Relaxed surfaces of K2Na4PI3 (P-3m1)

Miller indices refer to the conventional cell with roughly a = 5.0 Å, c = 17.0 Å. A slab's termination, or an adsorbate's site, needn't be the most stable one. Unless it was free, the lattice is the bulk crystal's, which may come from another functional.

A (01-12) slab (9 I, 6 K, 12 Na and 3 P atoms), relaxed in r2SCAN:
30
Lattice="4.9837 0 0 0 18.9952 0 0 0 25.7027" pbc="T T F"
Na 2.492 18.164 7.836
Na 0 2.524 8.077
I 2.492 4.587 8.343
K 0 7.07 8.742
I 2.492 9.53 8.989
P 0 18.99 8.974
K 0 12.008 9.397
I 2.492 14.491 9.714
Na 2.492 0.968 10.159
Na 0 16.547 10.151
Na 2.492 4.36 11.583
Na 0 0.859 11.811
I 0 6.424 12.198
K 2.492 8.959 12.503
P 2.492 1.961 12.851
I 0 11.459 12.851
K 2.492 13.958 13.2
I 0 16.494 13.505
Na 0 3.063 13.891
Na 2.492 18.557 14.12
Na 2.492 2.954 15.543
Na 0 6.371 15.552
I 2.492 8.426 15.988
K 0 10.91 16.305
P 0 3.928 16.729
I 2.492 13.388 16.714
K 0 15.847 16.961
I 2.492 18.331 17.36
Na 0 1.399 17.626
Na 2.492 4.753 17.866

A (01-13) slab (18 I, 12 K, 24 Na and 6 P atoms), relaxed in r2SCAN:
60
Lattice="9.9673 0 0 -2.4918 21.3062 0 0 0 25.8428" pbc="T T F"
I 0.001 6.273 7.462
K 2.295 3.879 7.794
K 7.673 3.88 7.792
I 4.984 1.631 7.867
I 0 1.32 8.01
Na 0.089 20.693 8.076
Na 4.896 20.692 8.076
Na 7.477 17.402 8.745
Na 2.492 17.332 8.77
P 0.005 18.511 9.602
P 4.979 18.509 9.602
Na 7.476 19.823 10.437
Na 2.492 19.681 10.549
K 0.002 6.932 10.885
I 2.487 14.395 11.028
I 2.528 9.399 11.118
I 7.441 9.39 11.125
Na -0.001 2.12 11.229
Na 4.985 2.07 11.164
I 2.546 4.286 11.238
I 7.421 4.287 11.236
K -0.012 11.85 11.213
K 4.997 11.888 11.225
I 7.482 14.392 11.327
Na -0.031 16.425 11.323
Na 5.017 16.422 11.322
K 4.982 6.939 11.359
Na -0.01 20.035 12.11
Na 4.994 20.032 12.111
P 0 0 12.921
P 4.984 0 12.921
Na 2.481 1.274 13.731
Na 7.486 1.272 13.733
Na 2.458 4.884 14.521
Na 7.507 4.881 14.519
I -0.006 6.914 14.515
K 2.494 14.368 14.483
K 2.479 9.418 14.617
K 7.488 9.456 14.629
I 0.055 17.019 14.607
I 4.929 17.02 14.604
Na 7.477 19.187 14.614
I 0.035 11.916 14.717
I 4.947 11.908 14.725
Na 2.491 19.237 14.679
I 4.989 6.911 14.815
K 7.473 14.374 14.958
Na 4.983 1.626 15.293
Na 0 1.483 15.406
P 2.496 2.797 16.241
P 7.47 2.795 16.241
Na -0.001 3.904 17.098
Na 4.984 3.974 17.073
Na 2.58 0.614 17.767
Na 7.387 0.613 17.767
I 7.476 19.986 17.833
K 5.181 17.428 18.049
I 2.491 19.676 17.975
K -0.198 17.426 18.051
I 7.474 15.033 18.381

A (01-11) slab (18 I, 12 K, 24 Na and 6 P atoms), relaxed in r2SCAN:
60
Lattice="9.9673 0 0 -2.4918 17.4624 0 0 0 28.1062" pbc="T T F"
I 0.006 8.569 7.744
Na 4.989 16.972 8.527
Na -0.006 16.813 8.608
K 2.28 10.798 8.768
K 7.685 10.788 8.757
Na 0.001 2.676 9.413
Na 4.982 2.657 9.405
I 4.991 12.847 9.555
I -0.012 13.164 9.713
P 4.992 0.016 9.828
P 9.958 0.029 9.839
I 2.517 4.529 10.228
I 7.449 4.531 10.246
Na 2.584 14.878 10.513
Na 7.386 14.897 10.589
K 0.003 6.957 10.804
Na 2.501 0.782 11.182
Na 7.466 0.777 11.195
K 4.978 6.809 11.185
I 2.531 9.27 11.915
I 7.435 9.26 11.912
Na 4.983 0.242 12.785
Na 0 0.296 12.766
K -0.01 11.63 12.888
K 4.992 11.629 12.879
Na 2.458 3.688 13.347
Na 7.51 3.689 13.37
I 2.506 14.025 13.685
I 7.463 13.96 13.813
P 2.492 1.069 14.048
P 7.475 1.065 14.059
I 0.013 5.635 14.293
I 4.97 5.571 14.421
Na -0.035 15.907 14.736
Na 5.018 15.908 14.76
K 2.483 7.966 15.227
K 7.486 7.966 15.218
Na 0 1.837 15.34
Na 4.984 1.892 15.321
I 0.041 10.336 16.194
I 4.944 10.326 16.191
Na 2.501 1.357 16.912
Na 7.466 1.352 16.924
K 2.498 12.787 16.921
K 7.473 12.639 17.302
Na 0.09 4.698 17.518
Na 4.891 4.717 17.593
I 0.027 15.065 17.86
I 4.958 15.067 17.879
P 0.009 2.104 18.267
P 4.975 2.117 18.278
I 7.487 6.432 18.393
I 2.485 6.748 18.551
Na 2.493 16.939 18.702
Na 7.475 16.92 18.693
K -0.209 8.808 19.349
K 5.195 8.798 19.338
Na 7.481 2.783 19.498
Na 2.487 2.624 19.579
I 7.469 11.027 20.362

A (0001) slab (6 I, 4 K, 8 Na and 2 P atoms), relaxed in r2SCAN with the first 10 atoms held:
20
Lattice="4.9837 0 0 0 8.632 0 0 0 32.4806" pbc="T T F"
K 0 2.877 13.977
K 2.492 7.193 13.977
I 2.492 1.439 16.053
I 0 5.755 16.053
Na 0 0 17.677
Na 2.492 4.316 17.677
Na 2.492 1.439 19.949
Na 0 5.755 19.949
P 0 0 20.377
P 2.492 4.316 20.377
I 2.492 7.255 7.983
K 0 5.932 9.766
K 2.492 1.278 9.923
I 2.492 4.253 11.816
I 0 0.038 12.002
Na 2.492 7.165 20.748
Na 0 2.923 20.865
Na 0 0.309 23.039
Na 2.492 3.983 23.094
I 0 2.905 24.507
